Relaxed structures: F-43m GaN(110) on Im-3 CoSb3(110)

4 cells of GaN(110) on 1 of CoSb3(110), with [1-1-1] along [1-1-1]; the film is strained by +0.3% and +0.3% in the plane and +0.0% along its normal. The learned potential PET-MAD placed the film on the substrate, for up to three pairs of terminations. DFT then relaxed up to 6 Å on each side of the interface, with the rest of the substrate held and the rest of the film rigid, and the same atoms of each slab alone.

The interface (16 Co, 48 Ga, 48 N and 48 Sb atoms), relaxed in r2SCAN+rVV10:
160
Lattice="7.811 0 0 -2.6037 7.3643 0 0 0 57.6" pbc="T T F"
Co 3.855 0.066 7.033
Sb 2.55 1.949 7.755
Sb 4.385 4.216 7.811
Sb 0.074 5.483 7.815
Sb 5.278 0.052 8.936
Sb 6.793 2.501 8.928
Sb -1.632 6.685 9.831
Co 1.281 1.845 9.922
Co 3.938 5.501 9.938
Sb 1.728 4.322 9.976
Sb 3.483 1.268 10.994
Sb 5.135 3.628 11.052
Sb 0.049 5.488 12.015
Sb 0.03 1.807 12.104
Sb 3.524 6.73 12.123
Co 3.905 0 13.138
Co -1.302 3.682 13.138
Sb 1.694 0.64 14.152
Sb 5.169 5.554 14.152
Sb 5.169 1.868 14.252
Sb 0.039 3.74 15.265
Sb 1.694 6.081 15.265
Co 1.302 1.841 16.327
Sb 3.513 3.039 16.279
Co 3.905 5.523 16.327
Sb 6.902 0.643 16.374
Sb -1.694 4.965 17.388
Sb -0.039 7.306 17.388
Sb 5.246 1.814 18.402
Sb 0.91 3.042 18.502
Sb 2.642 5.493 18.502
Co 3.905 0 19.515
Co -1.302 3.682 19.515
Sb 2.565 1.872 20.529
Sb 4.298 4.322 20.529
Sb -0.039 5.551 20.629
Sb 5.246 0.058 21.643
Sb 6.902 2.399 21.643
Co 1.302 1.841 22.704
Co 3.905 5.523 22.704
Sb -1.694 6.721 22.657
Sb 1.694 4.325 22.752
Sb 3.513 1.283 23.765
Sb 5.169 3.624 23.765
Sb 0.039 5.496 24.779
Sb 0.039 1.811 24.879
Sb 3.513 6.724 24.879
Co 3.905 0 25.893
Co -1.302 3.682 25.893
Sb 5.181 5.568 26.884
Sb 1.694 0.609 26.953
Sb 5.099 1.926 26.955
Sb 0.136 3.728 27.931
Sb 1.723 6.088 28.075
Sb 3.333 3.191 28.889
Sb 6.859 0.668 29.025
Co 1.266 1.834 29.143
Co 3.977 5.576 29.084
Sb -1.56 4.955 29.897
Sb 2.516 0.024 30.476
Sb 4.99 1.879 30.843
Sb 0.607 2.462 31.506
Sb 3.546 5.55 31.603
Co 6.355 3.729 31.953
Ga -1.273 6.789 33.037
N 4.539 6.783 33.115
N 4.64 1.397 33.21
N 1.92 3.115 33.156
Ga 3.914 3.208 33.178
N -0.621 4.954 33.169
Ga 1.325 4.991 33.192
Ga 6.565 1.297 33.252
N 1.952 0.35 34.682
Ga 3.909 0.386 34.693
N -0.614 2.213 34.833
Ga 1.318 2.186 34.762
Ga -1.294 4.047 34.774
N 4.561 4.081 34.803
N 1.969 5.916 34.77
Ga 3.918 5.904 34.779
N 4.553 1.283 36.331
N 1.97 3.132 36.335
N -0.636 4.978 36.347
Ga 1.311 4.972 36.344
Ga -1.284 6.814 36.31
N 4.576 6.827 36.345
Ga 6.502 1.286 36.375
Ga 3.915 3.122 36.357
N 1.96 0.369 37.909
Ga 3.91 0.365 37.921
N -0.64 2.219 37.939
Ga 1.31 2.208 37.923
Ga -1.292 4.054 37.93
N 4.571 4.054 37.932
N 1.969 5.893 37.925
Ga 3.919 5.889 37.927
N 4.568 1.291 39.508
Ga 6.519 1.288 39.508
N 1.964 3.132 39.508
Ga 3.916 3.13 39.508
N -0.64 4.973 39.508
Ga 1.312 4.971 39.508
Ga -1.292 6.812 39.508
N 4.568 6.815 39.508
N 1.964 0.371 41.097
Ga 3.916 0.368 41.097
N -0.64 2.212 41.097
Ga 1.312 2.209 41.097
Ga -1.292 4.05 41.097
N 4.568 4.053 41.097
N 1.964 5.894 41.097
Ga 3.916 5.891 41.097
N 4.568 1.291 42.686
Ga 6.519 1.288 42.686
N 1.964 3.132 42.686
Ga 3.916 3.13 42.686
N -0.64 4.973 42.686
Ga 1.312 4.971 42.686
Ga -1.292 6.812 42.686
N 4.568 6.815 42.686
N 1.964 0.371 44.275
Ga 3.916 0.368 44.275
N -0.64 2.212 44.275
Ga 1.312 2.209 44.275
Ga -1.292 4.05 44.275
N 4.568 4.053 44.275
N 1.964 5.894 44.275
Ga 3.916 5.891 44.275
N 4.568 1.291 45.864
Ga 6.519 1.288 45.864
N 1.964 3.132 45.864
Ga 3.916 3.13 45.864
N -0.64 4.973 45.864
Ga 1.312 4.971 45.864
Ga -1.292 6.812 45.864
N 4.568 6.815 45.864
Ga 3.911 0.36 47.427
Ga 1.307 2.201 47.427
Ga -1.297 4.042 47.427
Ga 3.91 5.883 47.427
N 1.959 0.362 47.454
N -0.644 2.203 47.454
N 4.563 4.044 47.454
N 1.959 5.885 47.454
N 4.574 1.297 49.038
N 1.97 3.138 49.038
N -0.633 4.979 49.038
N 4.574 6.82 49.038
Ga 6.512 1.275 49.078
Ga 3.908 3.116 49.078
Ga 1.305 4.957 49.078
Ga -1.299 6.798 49.078
Ga 3.793 0.186 50.401
Ga 1.189 2.027 50.401
Ga 6.397 3.868 50.401
Ga 3.793 5.709 50.401
N 1.976 0.379 50.629
N -0.628 2.22 50.629
N 4.58 4.061 50.629
N 1.976 5.902 50.629

The strained slab of F-43m GaN(110) alone (48 Ga and 48 N atoms), relaxed in r2SCAN+rVV10:
96
Lattice="7.811 0 0 -2.6037 7.3643 0 0 0 30.72" pbc="T T F"
N 4.61 1.342 6.623
N 2.006 3.183 6.623
N -0.597 5.024 6.623
N 4.61 6.865 6.623
Ga 6.428 1.151 6.846
Ga 3.824 2.992 6.846
Ga 1.221 4.833 6.846
Ga -1.383 6.674 6.846
N 2.006 0.421 8.214
Ga 3.942 0.398 8.176
Ga 1.339 2.239 8.176
N -0.598 2.262 8.214
Ga -1.265 4.08 8.176
N 4.609 4.103 8.214
N 2.006 5.944 8.214
Ga 3.942 5.921 8.176
N 4.599 1.327 9.803
Ga 6.55 1.325 9.823
N 1.995 3.168 9.803
Ga 3.946 3.166 9.823
N -0.608 5.009 9.804
Ga 1.342 5.007 9.823
Ga -1.261 6.848 9.823
N 4.599 6.85 9.804
N 1.999 0.413 11.393
Ga 3.95 0.41 11.386
N -0.604 2.254 11.393
Ga 1.346 2.251 11.386
Ga -1.257 4.092 11.386
N 4.603 4.096 11.393
N 1.999 5.937 11.393
Ga 3.95 5.933 11.386
N 4.6 1.332 12.974
Ga 6.552 1.329 12.974
N 1.997 3.172 12.974
Ga 3.948 3.17 12.974
N -0.607 5.014 12.974
Ga 1.345 5.011 12.974
Ga -1.259 6.852 12.974
N 4.6 6.855 12.974
N 1.997 0.411 14.563
Ga 3.948 0.408 14.563
Ga 1.345 2.249 14.563
N -0.607 2.252 14.563
Ga -1.259 4.09 14.563
N 4.6 4.093 14.563
N 1.997 5.934 14.563
Ga 3.948 5.931 14.563
N 4.6 1.332 16.152
Ga 6.552 1.329 16.152
N 1.997 3.172 16.152
Ga 3.948 3.17 16.152
N -0.607 5.014 16.152
Ga 1.345 5.011 16.152
Ga -1.259 6.852 16.152
N 4.6 6.855 16.152
N 1.997 0.411 17.741
Ga 3.948 0.408 17.741
Ga 1.345 2.249 17.741
N -0.607 2.252 17.741
Ga -1.259 4.09 17.741
N 4.6 4.093 17.741
N 1.997 5.934 17.741
Ga 3.948 5.931 17.741
N 4.6 1.332 19.33
Ga 6.552 1.329 19.33
N 1.997 3.172 19.33
Ga 3.948 3.17 19.33
N -0.607 5.014 19.33
Ga 1.345 5.011 19.33
Ga -1.259 6.852 19.33
N 4.6 6.855 19.33
N 1.992 0.402 20.92
Ga 3.943 0.4 20.893
N -0.612 2.243 20.92
Ga 1.34 2.241 20.893
Ga -1.264 4.082 20.893
N 4.596 4.084 20.92
N 1.992 5.925 20.92
Ga 3.943 5.923 20.893
N 4.607 1.337 22.504
Ga 6.545 1.315 22.544
N 2.003 3.178 22.504
Ga 3.941 3.156 22.544
N -0.6 5.019 22.504
Ga 1.337 4.997 22.544
Ga -1.266 6.838 22.544
N 4.607 6.86 22.504
Ga 3.826 0.226 23.868
Ga 1.222 2.067 23.868
Ga -1.382 3.908 23.868
Ga 3.825 5.749 23.868
N 2.009 0.419 24.095
N -0.595 2.26 24.095
N 4.612 4.101 24.095
N 2.009 5.942 24.095

The interface (16 Co, 48 Ga, 48 N and 48 Sb atoms), relaxed in r2SCAN+rVV10:
160
Lattice="7.811 0 0 -2.6037 7.3643 0 0 0 57.6" pbc="T T F"
Co 3.841 5.29 7.02
Sb 1.929 3.842 7.161
Sb 3.52 1.29 7.859
Sb 5.198 3.575 7.953
Sb 0 1.815 8.891
Sb 3.469 6.766 8.891
Sb 0.364 5.242 9.081
Co -1.289 3.678 10.048
Co 1.286 7.354 10.001
Sb 1.655 0.65 10.957
Sb 5.154 5.577 10.976
Sb 5.184 1.85 11.093
Sb 1.691 6.09 12.146
Sb 0.037 3.739 12.156
Sb 3.513 3.039 13.131
Sb 6.902 0.643 13.225
Co 1.302 1.841 13.178
Co 3.905 5.523 13.178
Sb -1.694 4.965 14.239
Sb -0.039 7.306 14.239
Sb 5.246 1.814 15.253
Sb 0.91 3.042 15.353
Sb 2.642 5.493 15.353
Co 3.905 0 16.367
Co -1.302 3.682 16.367
Sb 2.565 1.872 17.381
Sb 4.298 4.322 17.381
Sb -0.039 5.551 17.481
Sb 5.246 0.058 18.494
Sb 6.902 2.399 18.494
Sb -1.694 6.721 19.508
Co 1.302 1.841 19.556
Sb 1.694 4.325 19.603
Co 3.905 5.523 19.556
Sb 3.513 1.283 20.617
Sb 5.169 3.624 20.617
Sb 0.039 5.496 21.631
Sb 0.039 1.811 21.731
Sb 3.513 6.724 21.731
Co 3.905 0 22.744
Co -1.302 3.682 22.744
Sb 1.694 0.64 23.758
Sb 5.169 5.554 23.758
Sb 5.169 1.868 23.858
Sb 0.039 3.74 24.872
Sb 1.694 6.081 24.872
Co 1.302 1.841 25.933
Sb 3.513 3.039 25.886
Co 3.905 5.523 25.933
Sb 6.902 0.643 25.98
Sb -0.01 7.318 26.919
Sb -1.704 4.97 26.97
Sb 5.278 1.825 28.062
Sb 0.902 3.082 28.095
Sb 2.656 5.489 28.172
Co 3.867 0.026 29.063
Co -1.319 3.736 29.122
Sb -0.508 5.906 29.869
Sb 2.58 1.892 30.03
Sb 4.284 4.223 30.322
Sb 5.035 7.246 30.933
Sb 2.015 6.989 31.483
Sb -0.741 3.243 31.587
Co 1.184 1.792 31.982
Ga 4.277 2.876 33.039
N 2.3 2.93 33.123
Ga -0.843 6.642 33.078
N 4.968 1.017 33.152
N -0.284 4.737 33.154
Ga 1.669 4.755 33.167
N 5.007 6.663 33.167
Ga 6.935 1.112 33.353
N 2.36 0.157 34.747
Ga 1.697 1.998 34.744
N 4.92 3.798 34.684
Ga 4.293 5.642 34.665
Ga 4.29 0.134 34.762
Ga -0.945 3.849 34.765
N 2.344 5.666 34.751
N -0.254 2.04 34.897
N 4.942 1.067 36.339
N 2.346 2.912 36.339
Ga 4.288 2.905 36.307
Ga 1.685 4.743 36.332
N -0.269 4.767 36.337
Ga -0.928 6.596 36.316
N 4.933 6.571 36.299
Ga 6.887 1.045 36.393
N 2.329 0.147 37.913
Ga 4.278 0.141 37.917
N -0.26 1.992 37.945
Ga 1.687 1.985 37.916
Ga -0.92 3.827 37.914
N 4.942 3.823 37.903
N 2.337 5.67 37.916
Ga 4.289 5.66 37.901
N 4.939 1.065 39.498
Ga 6.89 1.062 39.498
N 2.335 2.906 39.498
Ga 4.287 2.903 39.498
N -0.269 4.747 39.498
Ga 1.683 4.744 39.498
Ga -0.921 6.585 39.498
N 4.939 6.588 39.498
N 2.335 0.144 41.087
Ga 4.287 0.141 41.087
N -0.269 1.985 41.087
Ga 1.683 1.982 41.087
Ga -0.921 3.824 41.087
N 4.939 3.826 41.087
N 2.335 5.667 41.087
Ga 4.287 5.665 41.087
N 4.939 1.065 42.676
Ga 6.89 1.062 42.676
N 2.335 2.906 42.676
Ga 4.287 2.903 42.676
N -0.269 4.747 42.676
Ga 1.683 4.744 42.676
Ga -0.921 6.585 42.676
N 4.939 6.588 42.676
N 2.335 0.144 44.265
Ga 4.287 0.141 44.265
N -0.269 1.985 44.265
Ga 1.683 1.982 44.265
Ga -0.921 3.824 44.265
N 4.939 3.826 44.265
N 2.335 5.667 44.265
Ga 4.287 5.665 44.265
N 4.939 1.065 45.854
Ga 6.89 1.062 45.855
N 2.335 2.906 45.854
Ga 4.287 2.903 45.855
N -0.269 4.747 45.854
Ga 1.683 4.744 45.855
Ga -0.921 6.585 45.855
N 4.939 6.588 45.854
N 2.33 0.135 47.445
Ga 4.282 0.133 47.418
N -0.273 1.976 47.445
Ga 1.678 1.975 47.418
Ga -0.926 3.816 47.418
N 4.934 3.817 47.445
N 2.33 5.659 47.445
Ga 4.282 5.657 47.418
N 4.945 1.07 49.028
N 2.342 2.911 49.028
N -0.262 4.752 49.028
N 4.945 6.593 49.028
Ga 6.883 1.048 49.069
Ga 4.279 2.889 49.069
Ga 1.676 4.73 49.069
Ga -0.928 6.571 49.069
Ga 1.56 1.8 50.392
Ga -1.043 3.642 50.392
Ga 4.164 5.483 50.392
Ga 1.56 7.324 50.392
N 2.347 0.152 50.619
N -0.257 1.993 50.619
N 4.951 3.834 50.619
N 2.347 5.676 50.619
